Relaxed crystal structures

Zr3Ta3N (Fd-3m), relaxed in r2SCAN:
{"group": "Fd-3m", "origin": 2, "cell": {"a": 12.623}, "sites": [["Zr", "48f", 0.4407, 0.125, 0.125], ["Ta", "16c", 0, 0, 0], ["Ta", "32e", 0.2081, 0.2081, 0.2081], ["N", "16d", 0.5, 0.5, 0.5]]}

Zr2N2Te (P-3m1), relaxed in r2SCAN:
{"group": "P-3m1", "cell": {"a": 3.698, "c": 7.086}, "sites": [["Zr", "2d", "1/3", "2/3", 0.3198], ["N", "2d", "1/3", "2/3", 0.625], ["Te", "1a", 0, 0, 0]]}

PtZr2N2 (P-3m1), relaxed in r2SCAN:
{"group": "P-3m1", "cell": {"a": 3.615, "c": 6.692}, "sites": [["Zr", "2d", "1/3", "2/3", 0.3023], ["N", "2d", "1/3", "2/3", 0.6323], ["Pt", "1a", 0, 0, 0]]}

CuZr2N3 (R-3m), relaxed in r2SCAN:
{"group": "R-3m", "cell": {"a": 3.319, "c": 24.947}, "sites": [["Cu", "3a", 0, 0, 0], ["N", "6c", 0, 0, 0.0737], ["N", "3b", 0, 0, 0.5], ["Zr", "6c", 0, 0, 0.2242]]}

Zr2N2Te (Immm), relaxed in r2SCAN:
{"group": "Immm", "cell": {"a": 4.121, "b": 3.742, "c": 12.75}, "sites": [["Te", "2a", 0, 0, 0], ["Zr", "4j", 0.5, 0, 0.3169], ["N", "4i", 0, 0, 0.2679]]}

Zr2N2Te (C2/c), relaxed in r2SCAN:
{"group": "C2/c", "cell": {"a": 13.219, "b": 4.083, "c": 7.37, "beta": 106.22}, "sites": [["Te", "4e", 0, 0.2011, 0.25], ["Zr", "8f", 0.1797, -0.0012, 0.5899], ["N", "8f", 0.2647, -0.0014, 0.3823]]}

Zr2N2Te (P42/nmc), relaxed in r2SCAN:
{"group": "P4_2/nmc", "origin": 1, "cell": {"a": 3.939, "c": 12.675}, "sites": [["Te", "2a", 0, 0, 0], ["Zr", "4d", 0, 0.5, 0.1813], ["N", "4c", 0, 0, 0.2613]]}

Zr2N2Po (P42/nmc), relaxed in r2SCAN:
{"group": "P4_2/nmc", "origin": 1, "cell": {"a": 3.962, "c": 12.938}, "sites": [["Po", "2a", 0, 0, 0], ["Zr", "4d", 0, 0.5, 0.184], ["N", "4c", 0, 0, 0.2606]]}

Zr2N2Te (C2/c), relaxed in r2SCAN:
{"group": "C2/c", "cell": {"a": 38.264, "b": 3.989, "c": 7.707, "beta": 95.79}, "sites": [["Te", "4e", 0, 0.1775, 0.25], ["Te", "8f", 0.1665, 0.5, 0.5835], ["Zr", "8f", 0.0596, 0, 0.5299], ["Zr", "8f", 0.1056, 0.5002, 0.3029], ["Zr", "8f", 0.2266, 0, 0.6133], ["N", "8f", 0.0868, -0.0013, 0.2935], ["N", "8f", 0.0787, 0.5, 0.5395], ["N", "8f", 0.2526, 0.5, 0.6263]]}

ZrAsN (Cmcm), relaxed in r2SCAN:
{"group": "Cmcm", "cell": {"a": 3.683, "b": 14.813, "c": 4.131}, "sites": [["As", "4c", 0, 0.0427, 0.25], ["Zr", "4c", 0, 0.6924, 0.25], ["N", "4c", 0, 0.269, 0.25]]}

Zr2N2Po (P42/nmc), relaxed in r2SCANh:
{"group": "P4_2/nmc", "origin": 1, "cell": {"a": 3.955, "c": 12.911}, "sites": [["Po", "2a", 0, 0, 0], ["Zr", "4d", 0, 0.5, 0.184], ["N", "4c", 0, 0, 0.2606]]}

Zr2N2Po (C2/c), relaxed in r2SCAN:
{"group": "C2/c", "cell": {"a": 13.387, "b": 4.06, "c": 7.432, "beta": 106.16}, "sites": [["Po", "4e", 0, 0.2615, 0.25], ["Zr", "8f", 0.1803, -0.0011, 0.5902], ["N", "8f", 0.2615, -0.0018, 0.3807]]}

Zr2N2Po (P21/m), no spin, relaxed in r2SCAN:
{"group": "P2_1/m", "cell": {"a": 6.669, "b": 4.009, "c": 7.429, "beta": 105.95}, "sites": [["Zr", "2e", 0.1433, 0.25, 0.4091], ["Zr", "2e", 0.1426, 0.25, 0.9116], ["N", "2e", 0.9796, 0.25, 0.122], ["N", "2e", 0.9827, 0.25, 0.6188], ["Po", "2e", 0.5353, 0.25, 0.7595]]}

Zr2N2Po (P21/m), relaxed in r2SCAN:
{"group": "P2_1/m", "cell": {"a": 6.67, "b": 4.009, "c": 7.43, "beta": 105.96}, "sites": [["Zr", "2e", 0.1433, 0.25, 0.4091], ["Zr", "2e", 0.1426, 0.25, 0.9116], ["N", "2e", 0.9797, 0.25, 0.122], ["N", "2e", 0.9827, 0.25, 0.6188], ["Po", "2e", 0.5353, 0.25, 0.7595]]}

Zr2N2Po (I4/mmm), relaxed in r2SCAN:
{"group": "I4/mmm", "cell": {"a": 3.834, "c": 12.341}, "sites": [["Po", "2a", 0, 0, 0], ["Zr", "4e", 0, 0, 0.3263], ["N", "4d", 0, 0.5, 0.25]]}
